Relaxed structures: Fm-3m LiF(100) on R-3m Bi2Se3(0001)

9 cells of LiF(100) on 5 of Bi2Se3(0001), with [001] along [1-210]; the film is strained by +4.6% and +0.6% in the plane and −1.4% along its normal. The learned potential PET-MAD placed the film on the substrate, for up to three pairs of terminations. DFT then relaxed up to 6 Å on each side of the interface, with the rest of the substrate held and the rest of the film rigid, and the same atoms of each slab alone.

The interface (30 Bi, 81 F, 81 Li and 45 Se atoms), relaxed in r2SCAN+rVV10:
237
Lattice="4.1476 0 0 -2.0738 17.9595 0 0 0 60.48" pbc="T T F"
Se 0.008 0.007 7.682
Se 2.082 3.599 7.682
Se 0.008 7.191 7.682
Se 2.082 10.782 7.682
Se 0.008 14.374 7.682
Bi 2.08 1.204 9.22
Bi 0.006 4.795 9.22
Bi 2.08 8.387 9.22
Bi 0.006 11.979 9.22
Bi 2.08 15.571 9.22
Se 0.005 2.398 11.157
Se 2.079 5.99 11.157
Se 0.005 9.582 11.157
Se 2.079 13.174 11.157
Se 0.005 16.766 11.157
Bi 0 0 13.076
Bi 2.074 3.592 13.076
Bi 0 7.184 13.076
Bi 2.074 10.776 13.076
Bi 0 14.368 13.076
Se 2.074 1.197 14.635
Se 0 4.789 14.635
Se 2.074 8.381 14.635
Se 0 11.973 14.635
Se 2.074 15.565 14.635
Se 0 2.395 17.381
Se 2.074 5.987 17.381
Se 0 9.578 17.381
Se 2.074 13.17 17.381
Se 0 16.762 17.381
Bi 0 0 18.94
Bi 2.074 3.592 18.94
Bi 0 7.184 18.94
Bi 2.074 10.776 18.94
Bi 0 14.368 18.94
Se 2.074 1.197 20.875
Se 0 4.789 20.875
Se 2.074 8.381 20.875
Se 0 11.973 20.875
Se 2.074 15.565 20.875
Bi 0 2.395 22.811
Bi 2.074 5.987 22.811
Bi 0 9.578 22.811
Bi 2.074 13.17 22.811
Bi 0 16.762 22.811
Se 0 0 24.37
Se 2.074 3.592 24.37
Se 0 7.184 24.37
Se 2.074 10.776 24.37
Se 0 14.368 24.37
Se 2.074 1.197 27.116
Se 0 4.789 27.116
Se 2.074 8.381 27.116
Se 0 11.973 27.116
Se 2.074 15.565 27.116
Bi 0 2.395 28.675
Bi 2.074 5.987 28.675
Bi 0 9.578 28.675
Bi 2.074 13.17 28.675
Bi 0 16.762 28.675
Se -0.001 0.007 30.607
Se 2.069 3.592 30.605
Se 0.007 7.189 30.6
Se 2.067 10.78 30.61
Se 0.006 14.368 30.599
Bi 2.076 1.202 32.525
Bi -0.001 4.787 32.536
Bi 2.068 8.381 32.522
Bi 0.005 11.976 32.533
Bi 2.069 15.56 32.529
Se 0.001 2.407 34.078
Se 2.064 5.985 34.078
Se 0.012 9.581 34.071
Se 2.063 13.177 34.082
Se 0.008 16.757 34.073
F 3.671 1.602 37.111
F 1.617 3.604 37.064
Li 3.68 3.608 37.121
F -0.448 5.608 37.068
Li 1.604 5.608 37.108
Li -0.475 7.606 37.136
F 1.613 7.619 37.074
F -0.476 9.6 37.131
Li -0.466 11.591 37.141
F 1.608 11.579 37.078
F -0.45 13.588 37.07
Li 1.608 13.587 37.111
Li -0.465 15.587 37.121
F 1.619 15.591 37.063
F -0.477 17.596 37.109
Li 1.615 17.581 37.147
Li 1.612 1.616 37.15
Li 1.602 9.599 37.151
Li 1.611 3.615 39.039
Li -0.461 5.605 39.037
F 1.614 5.607 39.048
Li 1.61 7.6 39.045
Li 1.611 11.595 39.047
Li -0.461 13.591 39.039
F 1.614 13.591 39.049
Li 1.61 15.582 39.039
F 1.607 1.623 39.072
Li 3.682 1.615 39.057
F 3.686 3.616 39.054
F -0.463 7.596 39.062
Li -0.466 9.598 39.062
F 1.607 9.598 39.074
F -0.464 11.601 39.065
F -0.461 15.582 39.054
Li -0.465 17.58 39.055
F 1.607 17.575 39.071
Li 1.61 1.619 41.018
F 3.683 1.619 41.018
F 1.611 3.616 41.014
Li 3.684 3.614 41.012
F -0.461 5.606 41.013
Li 1.61 5.606 41.011
Li -0.466 7.6 41.015
F 1.612 7.6 41.016
F -0.463 9.598 41.02
Li 1.608 9.597 41.018
Li -0.463 11.597 41.016
F 1.611 11.597 41.016
F -0.462 13.592 41.014
Li 1.61 13.59 41.011
Li -0.465 15.583 41.013
F 1.612 15.582 41.014
F -0.464 17.579 41.018
Li 1.609 17.577 41.017
F 1.611 1.617 42.975
Li 3.684 1.617 42.975
Li 1.611 3.612 42.975
F 3.684 3.612 42.975
Li -0.463 5.608 42.975
F 1.611 5.608 42.975
F -0.463 7.603 42.975
Li 1.611 7.603 42.975
Li -0.463 9.599 42.975
F 1.611 9.599 42.975
F -0.463 11.594 42.975
Li 1.611 11.594 42.975
Li -0.463 13.59 42.975
F 1.611 13.59 42.975
F -0.463 15.585 42.975
Li 1.611 15.585 42.975
Li -0.463 17.581 42.975
F 1.611 17.581 42.975
Li 1.611 1.617 44.931
F 3.684 1.617 44.931
F 1.611 3.612 44.931
Li 3.684 3.612 44.931
F -0.463 5.608 44.931
Li 1.611 5.608 44.931
Li -0.463 7.603 44.931
F 1.611 7.603 44.931
F -0.463 9.599 44.931
Li 1.611 9.599 44.931
Li -0.463 11.594 44.931
F 1.611 11.594 44.931
F -0.463 13.59 44.931
Li 1.611 13.59 44.931
Li -0.463 15.585 44.931
F 1.611 15.585 44.931
F -0.463 17.581 44.931
Li 1.611 17.581 44.931
F 1.611 1.617 46.887
Li 3.684 1.617 46.887
Li 1.611 3.612 46.887
F 3.684 3.612 46.887
Li -0.463 5.608 46.887
F 1.611 5.608 46.887
F -0.463 7.603 46.887
Li 1.611 7.603 46.887
Li -0.463 9.599 46.887
F 1.611 9.599 46.887
F -0.463 11.594 46.887
Li 1.611 11.594 46.887
Li -0.463 13.59 46.887
F 1.611 13.59 46.887
F -0.463 15.585 46.887
Li 1.611 15.585 46.887
Li -0.463 17.581 46.887
F 1.611 17.581 46.887
Li 1.611 1.617 48.844
F 3.684 1.617 48.844
F 1.611 3.612 48.844
Li 3.684 3.612 48.844
F -0.463 5.608 48.844
Li 1.611 5.608 48.844
Li -0.463 7.603 48.844
F 1.611 7.603 48.844
F -0.463 9.599 48.844
Li 1.611 9.599 48.844
Li -0.463 11.594 48.844
F 1.611 11.594 48.844
F -0.463 13.59 48.844
Li 1.611 13.59 48.844
Li -0.463 15.585 48.844
F 1.611 15.585 48.844
F -0.463 17.581 48.844
Li 1.611 17.581 48.844
F 1.608 1.616 50.803
Li 3.697 1.622 50.814
Li 1.623 3.618 50.814
F 3.682 3.612 50.803
Li -0.451 5.613 50.814
F 1.608 5.607 50.803
F -0.465 7.603 50.803
Li 1.623 7.609 50.814
Li -0.45 9.604 50.814
F 1.608 9.598 50.803
F -0.465 11.594 50.803
Li 1.623 11.6 50.814
Li -0.451 13.595 50.814
F 1.608 13.589 50.803
F -0.465 15.585 50.803
Li 1.623 15.591 50.814
Li -0.451 17.586 50.814
F 1.608 17.58 50.803
Li 1.614 1.617 52.725
Li 3.688 3.612 52.725
Li 1.614 5.608 52.725
Li -0.46 7.603 52.725
Li 1.614 9.599 52.725
Li -0.46 11.594 52.725
Li 1.614 13.59 52.725
Li -0.46 15.585 52.725
Li 1.614 17.581 52.725
F 3.686 1.617 52.804
F 1.612 3.612 52.804
F -0.462 5.608 52.804
F 1.612 7.604 52.804
F -0.462 9.599 52.804
F 1.612 11.594 52.804
F -0.462 13.59 52.804
F 1.612 15.585 52.804
F -0.462 17.581 52.804

The strained slab of Fm-3m LiF(100) alone (81 F and 81 Li atoms), relaxed in r2SCAN+rVV10:
162
Lattice="4.1476 0 0 -2.0738 17.9595 0 0 0 28.8" pbc="T T F"
F 3.687 1.618 6.542
F 1.612 3.613 6.543
F -0.463 5.608 6.543
F 1.611 7.604 6.543
F -0.462 9.599 6.543
F 1.611 11.593 6.543
F -0.461 13.589 6.543
F 1.61 15.585 6.542
F -0.462 17.581 6.542
Li 1.607 1.616 6.601
Li 3.684 3.612 6.603
Li 1.612 5.607 6.602
Li -0.463 7.602 6.603
Li 1.61 9.598 6.603
Li -0.463 11.591 6.602
Li 1.606 13.587 6.602
Li -0.461 15.582 6.601
Li 1.61 17.579 6.601
F 1.612 1.617 8.527
Li 3.684 1.617 8.514
Li 1.611 3.612 8.514
F 3.685 3.613 8.527
Li -0.464 5.609 8.516
F 1.612 5.609 8.528
F -0.462 7.604 8.528
Li 1.609 7.603 8.515
Li -0.465 9.6 8.516
F 1.612 9.6 8.528
F -0.462 11.594 8.528
Li 1.61 11.594 8.516
Li -0.466 13.589 8.515
F 1.612 13.59 8.527
F -0.463 15.586 8.527
Li 1.612 15.585 8.514
Li -0.462 17.58 8.513
F 1.611 17.581 8.527
Li 1.609 1.617 10.486
F 3.685 1.618 10.484
F 1.611 3.614 10.484
Li 3.683 3.612 10.486
F -0.462 5.609 10.484
Li 1.608 5.607 10.485
Li -0.467 7.604 10.486
F 1.612 7.605 10.485
F -0.46 9.6 10.485
Li 1.602 9.599 10.487
Li -0.465 11.594 10.486
F 1.611 11.596 10.485
F -0.463 13.591 10.484
Li 1.609 13.591 10.486
Li -0.463 15.587 10.486
F 1.611 15.587 10.484
F -0.463 17.582 10.484
Li 1.611 17.581 10.485
F 1.61 1.619 12.445
Li 3.684 1.619 12.445
Li 1.61 3.615 12.445
F 3.684 3.615 12.445
Li -0.463 5.61 12.445
F 1.61 5.61 12.445
F -0.463 7.606 12.445
Li 1.61 7.606 12.445
Li -0.463 9.601 12.445
F 1.61 9.601 12.445
F -0.463 11.597 12.445
Li 1.61 11.597 12.445
Li -0.463 13.592 12.445
F 1.61 13.592 12.445
F -0.463 15.588 12.445
Li 1.61 15.588 12.445
Li -0.463 17.583 12.445
F 1.61 17.583 12.445
Li 1.61 1.619 14.402
F 3.684 1.619 14.402
F 1.61 3.615 14.402
Li 3.684 3.615 14.402
F -0.463 5.61 14.402
Li 1.61 5.61 14.402
Li -0.463 7.606 14.402
F 1.61 7.606 14.402
F -0.463 9.601 14.402
Li 1.61 9.601 14.402
Li -0.463 11.597 14.402
F 1.61 11.597 14.402
F -0.463 13.592 14.402
Li 1.61 13.592 14.402
Li -0.463 15.588 14.402
F 1.61 15.588 14.402
F -0.463 17.583 14.402
Li 1.61 17.583 14.402
F 1.61 1.619 16.358
Li 3.684 1.619 16.358
Li 1.61 3.615 16.358
F 3.684 3.615 16.358
Li -0.463 5.61 16.358
F 1.61 5.61 16.358
F -0.463 7.606 16.358
Li 1.61 7.606 16.358
Li -0.463 9.601 16.358
F 1.61 9.601 16.358
F -0.463 11.597 16.358
Li 1.61 11.597 16.358
Li -0.463 13.592 16.358
F 1.61 13.592 16.358
F -0.463 15.588 16.358
Li 1.61 15.588 16.358
Li -0.463 17.583 16.358
F 1.61 17.583 16.358
Li 1.61 1.619 18.314
F 3.684 1.619 18.314
F 1.61 3.615 18.314
Li 3.684 3.615 18.314
F -0.463 5.61 18.314
Li 1.61 5.61 18.314
Li -0.463 7.606 18.314
F 1.61 7.606 18.314
F -0.463 9.601 18.314
Li 1.61 9.601 18.314
Li -0.463 11.597 18.314
F 1.61 11.597 18.314
F -0.463 13.592 18.314
Li 1.61 13.592 18.314
Li -0.463 15.588 18.314
F 1.61 15.588 18.314
F -0.463 17.583 18.314
Li 1.61 17.583 18.314
F 1.608 1.618 20.274
Li 3.697 1.624 20.284
Li 1.623 3.62 20.284
F 3.682 3.614 20.274
Li -0.451 5.615 20.284
F 1.608 5.609 20.274
F -0.466 7.605 20.274
Li 1.623 7.611 20.284
Li -0.451 9.606 20.284
F 1.608 9.6 20.274
F -0.466 11.596 20.274
Li 1.623 11.602 20.284
Li -0.451 13.597 20.284
F 1.608 13.591 20.274
F -0.466 15.587 20.274
Li 1.623 15.593 20.284
Li -0.451 17.588 20.284
F 1.608 17.582 20.274
Li 1.613 1.619 22.196
Li 3.687 3.614 22.196
Li 1.614 5.61 22.196
Li -0.46 7.605 22.196
Li 1.614 9.601 22.196
Li -0.46 11.596 22.196
Li 1.613 13.592 22.196
Li -0.46 15.587 22.196
Li 1.613 17.583 22.196
F 3.686 1.619 22.275
F 1.612 3.615 22.275
F -0.462 5.61 22.275
F 1.612 7.606 22.275
F -0.462 9.601 22.275
F 1.612 11.597 22.275
F -0.462 13.592 22.275
F 1.612 15.588 22.275
F -0.462 17.583 22.275
